Relaxed surfaces of Pt2GaGe (P21/m)

Miller indices refer to the conventional cell with roughly a = 5.6 Å, b = 3.6 Å, c = 6.3 Å, beta = 90.3°. A slab's termination, or an adsorbate's site, needn't be the most stable one. Unless it was free, the lattice is the bulk crystal's, which may come from another functional.

A (001) slab (4 Ga, 4 Ge and 8 Pt atoms), relaxed in RPBE with the first 6 atoms held:
16
Lattice="3.7714 0 0 0 5.6491 0 0 0 25.9008" pbc="T T F"
Pt 0.943 5.622 11.049
Pt 0.943 2.792 11.685
Ge 2.829 1.058 12.393
Ge 0.943 4.533 13.508
Pt 2.829 2.799 14.215
Pt 2.829 5.619 14.852
Ge 0.943 4.519 7.2
Pt 2.829 2.893 7.954
Pt 2.829 0.07 8.309
Ga 0.943 1.706 9.184
Ga 2.829 3.956 10.292
Ga 0.943 1.635 15.609
Ga 2.829 3.885 16.716
Pt 0.943 5.521 17.592
Pt 0.943 2.698 17.947
Ge 2.829 1.073 18.7

A (001) slab (4 Ga, 4 Ge and 8 Pt atoms), relaxed in RPBE with the first 8 atoms held:
16
Lattice="3.7714 0 0 0 5.6491 0 0 0 25.9008" pbc="T T F"
Ge 0.943 4.519 5.95
Pt 2.829 2.893 6.704
Pt 2.829 0.07 7.059
Ga 0.943 1.706 7.934
Ga 2.829 3.956 9.042
Pt 0.943 5.622 9.799
Pt 0.943 2.792 10.435
Ge 2.829 1.058 11.143
Ge 0.943 4.411 12.304
Pt 2.829 2.747 13.145
Pt 2.829 5.589 13.506
Ga 0.943 1.531 14.496
Ga 2.829 3.959 15.536
Pt 0.943 5.532 16.536
Pt 0.943 2.724 16.779
Ge 2.829 1.16 17.602

A (001) slab with O added as an adsorbate (8 Ga, 8 Ge, 1 O and 16 Pt atoms), relaxed in RPBE with the first 16 atoms held:
33
Lattice="3.7714 5.6491 0 -3.7714 5.6491 0 0 0 25.9008" pbc="T T F"
Ge -2.829 4.519 5.95
Ge 0.943 4.519 5.95
Pt -0.943 2.893 6.704
Pt -0.943 8.542 6.704
Pt -0.943 5.719 7.059
Pt 2.829 5.719 7.059
Ga 0.943 1.706 7.934
Ga 0.943 7.355 7.934
Ga -0.943 3.956 9.042
Ga -0.943 9.605 9.042
Pt -2.829 5.622 9.799
Pt 0.943 5.622 9.799
Pt 0.943 2.792 10.435
Pt 0.943 8.442 10.435
Ge -0.943 6.707 11.143
Ge 2.829 6.707 11.143
Ge -2.814 4.45 12.295
Ge 0.928 4.45 12.295
Pt -0.943 2.769 13.095
Pt -0.943 8.412 13.058
Pt 2.829 5.605 13.501
Pt -0.943 5.6 13.566
Ga 0.931 1.584 14.435
Ga 0.955 7.233 14.435
Ga -0.943 9.523 15.449
Ga -0.943 3.956 15.616
Pt -2.933 5.508 16.403
Pt 1.048 5.508 16.403
Pt 0.99 2.676 16.711
Pt 0.896 8.325 16.711
Ge -0.943 6.607 17.434
Ge 2.829 6.791 17.73
O -0.943 1.546 19.36

A (001) slab with O added as an adsorbate (8 Ga, 8 Ge, 1 O and 16 Pt atoms), relaxed in RPBE with the first 16 atoms held:
33
Lattice="3.7714 5.6491 0 -3.7714 5.6491 0 0 0 25.9008" pbc="T T F"
Ge -2.829 4.519 5.95
Ge 0.943 4.519 5.95
Pt -0.943 2.893 6.704
Pt -0.943 8.542 6.704
Pt -0.943 5.719 7.059
Pt 2.829 5.719 7.059
Ga 0.943 1.706 7.934
Ga 0.943 7.355 7.934
Ga -0.943 3.956 9.042
Ga -0.943 9.605 9.042
Pt -2.829 5.622 9.799
Pt 0.943 5.622 9.799
Pt 0.943 2.792 10.435
Pt 0.943 8.442 10.435
Ge -0.943 6.707 11.143
Ge 2.829 6.707 11.143
Ge -2.817 4.473 12.292
Ge 0.928 4.473 12.292
Pt -0.945 2.786 13.014
Pt -0.945 8.431 13.052
Pt 2.827 5.638 13.512
Pt -0.945 5.609 13.595
Ga 0.934 1.652 14.446
Ga 0.947 7.301 14.446
Ga -0.946 3.808 15.541
Ga -0.946 9.628 15.455
Pt -2.864 5.579 16.389
Pt 0.972 5.579 16.389
Pt 1.004 2.749 16.73
Pt 0.875 8.398 16.729
Ge 2.825 6.874 17.446
Ge -0.946 6.194 17.872
O -0.946 7.984 18.132

A (001) slab (8 Ga, 8 Ge and 16 Pt atoms), relaxed in RPBE with the first 16 atoms held:
32
Lattice="3.7714 5.6491 0 -3.7714 5.6491 0 0 0 25.9008" pbc="T T F"
Ge -2.829 4.519 5.95
Ge 0.943 4.519 5.95
Pt -0.943 2.893 6.704
Pt -0.943 8.542 6.704
Pt -0.943 5.719 7.059
Pt 2.829 5.719 7.059
Ga 0.943 1.706 7.934
Ga 0.943 7.355 7.934
Ga -0.943 3.956 9.042
Ga -0.943 9.605 9.042
Pt -2.829 5.622 9.799
Pt 0.943 5.622 9.799
Pt 0.943 2.792 10.435
Pt 0.943 8.442 10.435
Ge -0.943 6.707 11.143
Ge 2.829 6.707 11.143
Ge -2.82 4.425 12.296
Ge 0.934 4.425 12.296
Pt -0.943 2.754 13.141
Pt -0.943 8.399 13.11
Pt -0.943 5.592 13.531
Pt 2.828 5.605 13.493
Ga 0.937 1.546 14.481
Ga 0.948 7.196 14.481
Ga -0.943 9.579 15.454
Ga -0.943 3.983 15.597
Pt -2.941 5.529 16.512
Pt 1.055 5.529 16.512
Pt 1.006 2.722 16.771
Pt 0.879 8.371 16.771
Ge -0.943 6.655 17.512
Ge 2.828 6.957 17.624

A (001) slab with CO added as an adsorbate (1 C, 8 Ga, 8 Ge, 1 O and 16 Pt atoms), relaxed in RPBE with the first 16 atoms held:
34
Lattice="3.7714 5.6491 0 -3.7714 5.6491 0 0 0 25.9008" pbc="T T F"
Ge -2.829 4.519 5.95
Ge 0.943 4.519 5.95
Pt -0.943 2.893 6.704
Pt -0.943 8.542 6.704
Pt -0.943 5.719 7.059
Pt 2.829 5.719 7.059
Ga 0.943 1.706 7.934
Ga 0.943 7.355 7.934
Ga -0.943 3.956 9.042
Ga -0.943 9.605 9.042
Pt -2.829 5.622 9.799
Pt 0.943 5.622 9.799
Pt 0.943 2.792 10.435
Pt 0.943 8.442 10.435
Ge -0.943 6.707 11.143
Ge 2.829 6.707 11.143
Ge -2.829 4.481 12.271
Ge 0.943 4.517 12.276
Pt -0.913 2.789 13.003
Pt -0.973 8.438 13.003
Pt -0.969 5.615 13.56
Pt 2.854 5.615 13.56
Ga 0.943 7.317 14.294
Ga 0.943 1.705 14.485
Ga -0.906 3.832 15.451
Ga -0.98 9.481 15.451
Pt 0.943 5.546 16.122
Pt -2.829 5.511 16.27
Pt 0.943 8.341 16.666
Pt 0.943 2.721 16.997
Ge -0.917 6.61 17.413
Ge 2.802 6.61 17.413
C 0.943 3.381 18.82
O 0.943 3.815 19.893

A (001) slab with CO added as an adsorbate (1 C, 8 Ga, 8 Ge, 1 O and 16 Pt atoms), relaxed in RPBE with the first 16 atoms held:
34
Lattice="3.7714 5.6491 0 -3.7714 5.6491 0 0 0 25.9008" pbc="T T F"
Ge -2.829 4.519 5.95
Ge 0.943 4.519 5.95
Pt -0.943 2.893 6.704
Pt -0.943 8.542 6.704
Pt -0.943 5.719 7.059
Pt 2.829 5.719 7.059
Ga 0.943 1.706 7.934
Ga 0.943 7.355 7.934
Ga -0.943 3.956 9.042
Ga -0.943 9.605 9.042
Pt -2.829 5.622 9.799
Pt 0.943 5.622 9.799
Pt 0.943 2.792 10.435
Pt 0.943 8.442 10.435
Ge -0.943 6.707 11.143
Ge 2.829 6.707 11.143
Ge 0.942 4.433 12.292
Ge -2.827 4.453 12.291
Pt -0.95 2.758 13.101
Pt -0.934 8.406 13.094
Pt -0.931 5.605 13.526
Pt 2.817 5.609 13.519
Ga 0.944 1.595 14.471
Ga 0.943 7.207 14.483
Ga -0.978 3.945 15.495
Ga -0.904 9.592 15.472
Pt -2.841 5.624 16.484
Pt 0.962 5.527 16.65
Pt 0.932 8.384 16.772
Pt 0.963 2.783 16.935
Ge -0.972 6.859 17.684
Ge 2.858 6.916 17.689
C 0.972 4.268 18.339
O 0.978 4.427 19.505
